Relaxed structures: amorphous Zr54Ta27Ti19 oxide

A learned potential made each cell by melting and quenching, and DFT then relaxed it at 0 K.

A cell of the glass, with its volume free (O66Ta8Ti6Zr17), relaxed in r2SCAN+rVV10:
97
Lattice="10.7602 0 0 0 10.7602 0 0 0 10.7602" pbc="T T T"
O 2.421 8.489 0.079
O 2.512 0.858 0.235
O 7.417 2.074 0.152
Zr 8.303 3.991 0.236
O 6.586 5.146 0.269
O 1.642 3.238 0.414
Ta 9.519 9.647 0.412
O 0.012 0.189 0.504
O 10.09 4.961 0.853
O 4.777 8.582 0.91
Zr 6.762 0.409 1.067
Zr 3.556 2.467 1.229
O 9.807 7.872 1.261
O 4.535 6.117 1.609
O 4.749 0.513 1.658
Ta 1.134 4.669 1.697
O 8.008 9.596 1.661
O 1.589 6.481 1.893
O 7.115 6.941 1.935
O 5.274 3.349 2.094
Zr 3.24 7.713 2.124
O 7.816 4.094 2.296
Ta 5.989 5.054 2.25
O 2.806 4.035 2.444
Ti 8.441 7.831 2.74
O 7.458 1.216 2.779
O 2.255 9.483 2.903
O 2.878 1.568 2.975
O 0.393 3.967 3.211
O 4.813 8.859 3.428
Ti 7.751 2.73 3.595
O 9.373 6.485 3.603
O 10.028 9.277 3.558
Zr 4.006 10.725 3.642
O 0.489 1.116 4.048
O 3.509 6.826 3.985
Zr 1.969 2.955 4.133
O 5.958 5.587 4.104
Ta 0.835 9.994 4.171
O 7.453 8.267 4.331
O 9.242 2.791 4.529
O 5.408 0.516 4.902
Zr 5.494 7.669 4.865
O 6.562 2.873 4.998
O 3.685 3.508 4.984
O 1.21 8.05 5.106
O 2.618 0.028 5.219
Zr 10.452 6.586 5.19
O 1.49 5.404 5.284
O 8.108 0.415 5.62
Ta 2.75 6.942 5.729
Zr 10.077 1.591 5.826
Zr 5.233 4.337 5.826
Ti 8.018 9.318 5.843
O 0.983 2.891 6.041
O 3.713 8.577 6.048
O 0.115 10.413 6.05
Ti 6.284 1.359 6.211
O 4.562 6.222 6.221
O 9.562 8.071 6.239
O 6.277 8.923 6.413
O 7.218 5.182 6.692
O 10.2 5.256 6.845
O 5.551 2.856 7.217
Zr 3 10.234 7.153
O 9.062 2.7 7.309
Ta 1.459 4.397 7.252
O 4.752 0.548 7.393
O 2.104 6.329 7.504
O 3.23 3.837 7.581
Ta 8.577 4.576 7.699
O 8.294 9.492 7.7
Zr 10.343 9.409 7.753
O 7.122 0.911 7.959
O 1.571 8.954 8.061
O 2.416 1.169 8.345
Ti 4.055 2.284 8.297
O 10.199 0.676 8.458
Zr 6.307 9.717 8.461
O 0.757 3.519 8.672
O 4.033 9.21 8.769
O 7.633 3.482 9.04
Ta 8.475 1.644 9.102
Ti 2.59 7.518 9.237
O 8.894 5.607 9.348
O 4.109 6.633 9.544
O 6.806 8.146 9.56
O 10.02 8.568 9.627
Zr 0.937 1.732 9.917
O 1.284 6.31 9.854
O 4.31 2.614 9.99
O 8.233 10.648 10.122
O 5.633 10.736 10.091
O 9.781 2.554 10.286
Zr 10.263 6.635 10.441
Zr 5.703 7.01 10.688
Zr 3.786 10.091 10.664

A cell of the glass, with its volume free (O66Ta8Ti6Zr17), relaxed in r2SCAN+rVV10:
97
Lattice="10.6023 0 0 0 10.6023 0 0 0 10.6023" pbc="T T T"
O 1.624 7.474 0.061
Zr 1.015 5.523 0.326
O 7.02 9.266 0.313
O 6.056 3.985 0.401
O 7.399 6.751 0.546
O 4.705 0.81 0.608
Zr 0.427 9.167 0.614
O 9.66 5.529 0.925
O 2.483 9.907 1.024
O 4.165 8.203 1.093
Ta 3.092 1.595 1.345
O 8.37 1.657 1.414
O 1.22 1.851 1.399
Zr 6.523 0.466 1.454
O 4.674 5.793 1.467
O 3.817 3.159 1.867
Zr 6.052 7.649 1.919
Ti 8.635 6.44 2.188
O 10.093 7.87 2.221
O 10.429 10.325 2.222
O 1.805 5.67 2.274
Zr 5.835 4.054 2.51
O 5.458 9.62 2.542
O 6.209 2.06 2.713
Ta 3.47 9.239 2.746
O 6.93 5.833 2.753
O 7.819 8.104 2.949
O 1.944 8.182 2.895
O 3.246 0.594 3.04
Ti 0.391 1.532 3.019
O 9.899 2.872 3.146
Ti 3.532 5.905 3.131
O 7.726 10.556 3.167
O 4.57 7.488 3.516
Ta 9.222 9.383 3.465
Zr 8.148 1.939 3.651
O 9.497 5.726 3.675
O 4.506 4.67 3.948
Zr 0.762 6.7 3.904
O 7.48 3.778 4.052
O 1.63 1.983 4.314
O 9.88 0.598 4.398
O 1.245 4.675 4.542
O 10.428 8.459 4.736
O 2.641 6.581 4.776
O 3.269 9.414 4.82
O 5.176 0.706 5.11
Zr 3.189 0.858 5.281
Zr 8.649 4.854 5.357
O 8.387 9.434 5.527
Ti 1.387 3.381 5.569
O 7.866 1.409 5.713
O 7.888 6.846 5.66
O 3.388 2.892 5.882
Zr 3.835 7.724 5.889
O 10.043 3.397 6.024
O 10.482 6.424 6.019
O 6.67 4.685 6.215
Zr 6.568 10.545 6.209
O 1.111 0.629 6.427
Ta 9.431 7.908 6.41
O 5.801 8.329 6.523
Zr 9.635 0.607 6.574
Zr 5.055 3.574 6.71
O 4.702 5.993 6.737
Ta 6.537 6.503 7.073
O 3.393 0.357 7.376
O 5.728 1.77 7.436
O 2.616 8.292 7.374
O 10.355 9.296 7.414
O 1.593 3.794 7.503
O 8.648 5.211 7.512
Ti 1.803 9.905 7.632
O 7.865 10.362 7.924
Zr 10.153 3.94 8.112
O 8.079 7.693 8.12
O 9.694 1.87 8.212
O 4.413 3.836 8.624
O 6.412 5.77 8.89
Zr 4.76 0.975 9.081
Ti 2.394 3.438 9.142
O 10.58 5.786 9.109
O 4.582 9.626 9.24
O 1.641 9.713 9.407
O 4.187 6.929 9.513
Ta 8.259 9.285 9.504
O 8.671 3.871 9.682
Zr 8.584 5.983 9.654
O 2.975 1.831 9.825
O 6.785 1.151 9.937
O 0.791 3.553 9.95
Zr 8.597 1.924 10.084
Ta 4.908 5.172 10.111
O 9.559 8.035 10.146
Ta 3.283 8.484 10.053
O 9.548 10.511 10.188
O 2.925 4.815 10.292

A cell of the glass, with its volume free (O71Ta10Ti6Zr17), relaxed in r2SCAN+rVV10:
104
Lattice="10.9579 0 0 0 10.9579 0 0 0 10.9579" pbc="T T T"
O 8.157 5.25 0.081
O 4.906 10.098 0.222
Ta 6.619 10.919 0.302
Ta 10.237 1.307 0.448
O 8.235 1.438 0.411
O 0.65 7.318 0.501
Ta 7.812 6.947 0.739
Zr 2.817 10.845 0.687
O 4.124 6.169 0.85
O 2.044 4.667 0.941
O 6.075 3.457 1.103
Zr 4.091 4.136 1.073
O 3.109 8.517 1.11
Zr 10.384 8.877 1.207
O 7.87 9.651 1.214
O 3.353 1.809 1.479
O 1.116 10.171 1.584
Zr 2.217 6.675 1.665
O 6.266 0.713 1.959
O 9.221 7.441 2.077
O 10.374 1.44 2.232
O 6.767 6.609 2.235
O 0.778 7.997 2.828
O 3.231 10.761 2.896
Zr 6.304 2.487 2.977
O 9.89 9.843 3.043
O 1.572 3.069 3.148
O 4.299 3.506 3.058
O 7.993 3.533 3.084
Ti 7.858 10.01 3.088
O 6.043 9.2 3.237
Ta 2.921 1.82 3.397
O 2.333 5.648 3.498
Ta 1.599 9.675 3.496
O 8.026 0.736 3.763
O 10.487 5.795 3.875
O 1.27 0.597 4.118
O 4.916 1.089 4.112
Ti 0.647 4.432 4.105
Zr 6.5 7.228 4.123
Zr 10.003 7.739 4.119
O 3.091 8.687 4.149
Zr 9.993 1.183 4.198
O 8.149 8.633 4.305
O 5.162 5.826 4.36
Zr 4.626 9.927 4.396
O 10.251 3.179 4.494
Zr 3.566 4.822 4.859
Zr 8.285 3.993 4.967
O 8.065 6.177 5.017
O 6.341 3.106 5.07
O 0.632 9.029 5.084
O 3.287 2.694 5.185
O 1.434 4.545 5.734
O 9.861 10.836 5.689
O 5.694 8.445 5.773
Zr 4.954 1.872 6.066
O 8.638 2.163 6.056
O 9.831 7.857 6.227
O 4.337 10.795 6.249
O 9.482 4.787 6.531
O 3.885 5.875 6.645
O 7.103 10.653 6.656
Ta 10.879 9.733 6.775
Ta 8.642 6.573 7.035
O 2.82 8.689 6.989
O 1.411 10.777 7.201
O 4.575 3.601 7.343
O 6.867 5.812 7.25
Ti 6.332 9.19 7.317
Ta 8.137 1.182 7.529
Zr 0.332 4.626 7.53
O 1.253 6.511 7.503
O 6.263 1.778 7.689
Ti 2.952 7.096 7.756
Ti 5.311 5.284 7.904
O 7.861 8.253 7.945
Ta 3.201 10.372 7.906
O 3.714 1.311 8.114
O 9.536 10.825 8.061
O 0.987 2.973 8.348
O 9.714 6.157 8.494
O 10.732 8.805 8.497
O 4.874 9.321 8.516
O 8.414 2.47 8.871
O 4.583 6.553 8.934
Ta 4.893 2.529 9.03
O 6.065 4.103 9.347
Ti 9.001 9.473 9.326
O 0.792 5.145 9.548
Zr 0.395 7.106 9.486
O 2.463 7.586 9.529
O 7.456 10.438 9.475
O 2.694 10.287 9.717
O 3.515 3.287 10.169
O 5.901 1.55 10.276
Zr 1.317 3.37 10.3
Zr 4.387 8.028 10.538
O 9.285 7.959 10.495
Zr 7.693 3.321 10.605
O 6.404 7.715 10.709
O 10.016 10.41 10.718
O 10.191 3.111 10.83
O 1.19 1.338 10.922

A cell of the glass, with its volume free (O66Ta8Ti6Zr17), relaxed in r2SCAN+rVV10:
97
Lattice="10.76 0 0 0 10.76 0 0 0 10.76" pbc="T T T"
Zr 5.408 5.191 0.013
O 1.26 5.02 0.146
Zr 2.522 2.872 0.236
O 9.689 3.889 0.218
Ta 4.21 8.174 0.326
O 8.563 1.194 0.444
O 6.855 3.834 0.709
O 3.342 1.174 0.98
O 5.629 7.189 1.088
O 4.584 9.864 1.171
O 2.699 7.76 1.418
Ti 6.897 1.941 1.481
O 9.986 6.155 1.496
O 8.62 9.012 1.532
Zr 9.908 10.512 1.551
Zr 8.543 4.442 1.739
O 4.676 5.187 2.053
O 5.232 2.344 2.185
O 2.403 3.654 2.174
Zr 0.904 4.979 2.233
O 6.501 0.332 2.299
Ti 4.517 0.503 2.477
O 0.201 8.827 2.614
O 0.439 1.069 2.729
O 8.08 2.679 2.725
O 7.722 6.084 2.667
Zr 9.123 7.683 2.816
Ti 1.902 8.182 2.992
O 10.153 3.98 3.12
O 2.544 10.045 3.132
Zr 4.163 3.68 3.326
Zr 5.783 6.526 3.257
O 8.847 0.319 3.45
O 1.334 6.458 3.388
O 3.426 1.701 3.694
O 4.147 7.696 3.83
O 7.386 8.374 3.901
Zr 9.794 2.061 3.985
O 4.959 10.26 3.986
Ta 1.843 0.757 4.121
O 5.718 4.615 4.247
Zr 7.031 10.422 4.259
O 1.084 2.605 4.77
O 9.703 7.554 4.947
O 6.547 1.543 5.027
O 3.361 4.626 4.988
O 1.843 8.287 5.125
O 0.194 0.261 5.203
Zr 4.045 8.997 5.344
O 6.22 6.643 5.382
O 2.784 10.723 5.694
O 9.091 1.922 5.968
Zr 7.758 7.781 6.015
O 8.405 9.966 6.003
O 0.752 5.607 6.111
Ta 0.509 7.445 6.096
O 5.966 9.378 6.072
Zr 1.845 3.88 6.209
Zr 5.068 5.16 6.163
Ti 7.254 2.193 6.467
O 3.431 2.478 6.494
O 6.644 3.919 6.723
O 4.229 7.322 6.805
Ta 9.976 10.732 6.765
O 8.455 6.025 6.93
O 10.307 8.831 7.258
Ta 2.772 1.046 7.453
O 3.273 4.983 7.528
O 6.708 0.941 7.713
O 1.092 2.628 7.661
O 1.659 7.544 7.801
O 1.108 10.72 7.755
O 7.047 7.995 7.879
O 4.234 10.651 7.907
Ti 3.224 6.659 8.123
Ti 6.238 9.532 8.066
O 9.536 0.93 8.419
Ta 7.864 4.988 8.352
O 10.223 4.796 8.578
O 8.178 3.03 8.704
O 6.061 5.352 8.733
Zr 10.384 2.776 9.099
Zr 0.923 9.191 9.221
O 3.068 1.674 9.255
O 7.687 9.998 9.26
Ta 7.719 1.044 9.451
O 5.266 9.121 9.61
O 3.943 6.68 9.845
O 0.015 7.506 9.858
O 8.317 5.875 9.996
O 2.77 9.343 9.967
Zr 4.221 0.215 10.089
Ta 10.327 5.769 10.244
O 4.054 3.952 10.342
O 6.041 1.289 10.412
O 0.766 2.157 10.5
O 0.052 10.204 10.617

A cell of the glass, with its volume free (O66Ta8Ti6Zr17), relaxed in r2SCAN+rVV10:
97
Lattice="10.5689 0 0 0 10.5689 0 0 0 10.5689" pbc="T T T"
O 3.42 10.198 0
O 4.559 2.511 0.107
O 0.105 3.519 0.09
Ta 1.316 5.084 0.158
O 2.297 6.885 0.31
O 7.235 3.055 0.432
Ta 0.129 10.32 0.378
Ti 4.041 5.896 0.512
O 9.15 9.227 0.619
Ta 7.288 9.645 0.552
Ti 6.827 4.855 1.163
Zr 9.106 2.496 1.299
Zr 5.867 1.944 1.486
O 2.577 2.016 1.53
O 2.806 4.838 1.631
Ta 9.347 6.301 1.582
O 7.707 0.863 1.823
O 8.744 4.433 1.84
O 5.334 6.022 1.774
O 1.206 9.65 1.84
O 10.499 1.169 1.877
O 0.502 5.471 1.918
O 6.545 8.866 2.036
O 6.287 3.677 2.634
O 7.529 6.19 2.585
O 9.757 7.632 2.766
Zr 1.634 1.251 3.053
O 3.949 7.658 3.117
O 3.211 10.471 3.077
O 1.03 3.351 3.336
O 5.695 0.915 3.416
Ta 2.069 4.964 3.437
Zr 5.924 7.457 3.386
Zr 2.239 8.622 3.389
O 8.666 2.579 3.634
Ti 7.707 0.915 3.823
O 1.486 6.728 3.954
Zr 7.603 4.532 4.09
O 3.71 4.442 4.172
O 9.572 5.268 4.245
O 8.738 10.226 4.359
Ti 4.306 0.315 4.58
O 3.014 1.702 4.731
O 5.96 5.802 4.695
O 0.324 1.389 4.786
Zr 9.964 7.285 4.841
O 7.908 7.434 4.834
O 0.613 9.012 4.751
Zr 10.417 3.353 5.115
O 5.745 8.761 5.13
O 3.17 9.313 5.17
O 1.432 4.67 5.384
O 7.171 1.259 5.592
O 6.168 3.497 5.587
Ti 4.834 4.728 5.676
O 8.58 3.863 5.95
Zr 10.283 10.381 5.982
O 3.514 6.201 6.06
O 4.503 0.683 6.432
Ta 7.304 8.357 6.447
Zr 3.958 8.127 6.528
O 9.254 8.713 6.55
Zr 2.575 1.717 6.742
O 0.061 6.26 6.761
Ta 7.545 2.499 6.855
O 0.774 2.892 7.048
O 1.319 0.236 7.103
O 3.278 3.875 7.109
Ta 1.917 5.511 7.061
O 9.133 1.417 7.282
O 5.748 7.537 7.3
O 6.881 9.977 7.409
O 5.564 5.015 7.682
O 8.005 6.848 7.755
O 2.356 7.294 7.854
O 6.183 2.257 8.183
O 3.974 9.333 8.165
Zr 5.365 0.24 8.374
O 8.893 3.867 8.516
Zr 9.515 5.766 8.515
O 3.588 1.695 8.583
O 0.968 4.985 8.707
Zr 10.316 2.369 8.786
Zr 4.609 3.616 8.819
Zr 6.308 6.565 9.047
Zr 2.728 8.466 9.605
O 0.844 9.148 9.664
O 1.21 1.214 9.842
O 3.079 4.636 9.818
O 6.828 8.495 9.769
O 4.521 7.246 9.869
O 9.299 1.138 10.159
O 5.575 4.922 10.215
O 6.128 0.444 10.389
O 10.315 6.371 10.354
Ti 2.975 1.344 10.469
O 7.869 6.06 10.525

A cell of the glass, with its volume free (O66Ta8Ti6Zr17), relaxed in r2SCAN+rVV10:
97
Lattice="10.6622 0 0 0 10.6622 0 0 0 10.6622" pbc="T T T"
Ta 5.302 5.302 0.266
Zr 9.205 5.631 0.517
O 3.5 5.159 0.602
Ta 1.638 8.102 0.68
O 0.99 3.707 1.023
O 0.991 6.384 1.088
O 8.334 8.688 1.065
Zr 4.195 10.555 1.104
O 9.91 1.501 1.412
O 7.237 0.437 1.454
Ta 8.204 2.203 1.475
O 5.596 6.812 1.481
O 5.689 4.008 1.801
O 8.86 4.007 1.906
O 3.057 8.552 1.897
Zr 1.271 1.882 2.017
O 0.304 8.788 2.083
O 2.459 0.288 2.257
O 3.039 3.056 2.328
Zr 2.224 5.063 2.256
O 9.303 6.513 2.495
O 5.353 9.542 2.591
Ta 9.178 8.465 2.708
O 4.915 1.3 2.776
O 3.475 6.367 3.127
Ta 5.226 7.617 3.135
Ta 4.78 3.113 3.17
O 7.369 2.161 3.335
Zr 6.677 0.197 3.536
O 0.628 4.662 3.473
Ti 9.505 4.811 3.647
O 7.156 7.978 3.589
O 8.682 10.207 3.66
Zr 2.411 9.493 3.844
O 0.707 1.953 3.896
O 7.582 5.008 4.186
O 3.494 4.236 4.414
O 4.02 8.408 4.54
O 0.646 10.187 4.481
O 5.494 6.407 4.669
O 9.488 8.168 4.745
O 1.604 7.73 4.785
O 3.253 0.223 5.13
O 5.446 2.978 5.053
O 9.37 3.391 5.07
O 9.675 5.86 5.188
Zr 3.448 6.502 5.292
Zr 7.592 6.783 5.313
Ti 9.828 10.023 5.357
Ti 0.333 2.517 5.466
O 6.313 10.579 5.506
Zr 7.343 3.585 5.609
Ta 0.212 7.106 6.009
Ti 3.694 3.441 6.116
O 9.986 1.142 6.216
O 1.611 5.704 6.151
O 1.98 2.775 6.268
O 6.418 7.902 6.684
Ti 3.575 0.428 6.849
O 7.127 5.222 6.815
O 0.091 9.002 6.762
O 3.894 4.989 6.933
O 8.468 9.981 6.941
Ti 6.571 9.651 7.049
O 8.811 7.153 7.071
O 3.436 7.475 7.303
O 4.424 2.039 7.365
O 7.468 2.556 7.404
O 4.71 9.869 7.698
O 2.067 0.099 7.755
Zr 8.791 1.149 7.962
O 0.525 6.918 7.967
Zr 2.295 5.981 8.142
Zr 9.599 8.459 8.457
O 6.886 0.358 8.635
Zr 7.293 6.441 8.552
O 10.629 1.878 8.686
O 2.054 4.109 8.905
O 7.446 8.499 8.911
Zr 5.802 2.204 9.045
Zr 4.149 8.394 9.075
Zr 1.031 0.072 9.397
O 5.336 6.714 9.374
O 9.392 10.409 9.404
O 5.39 4.057 9.455
O 9.147 6.845 9.616
Ta 0.757 3.242 9.842
O 9.902 4.303 9.809
O 2.638 7.214 9.829
O 0.47 8.822 9.974
O 7.643 2.301 10.329
O 2.801 9.739 10.283
Zr 7.318 9.924 10.42
O 4.807 1.303 10.484
O 7.341 5.435 10.48
O 5.4 9.306 10.526
O 1.631 1.536 10.59
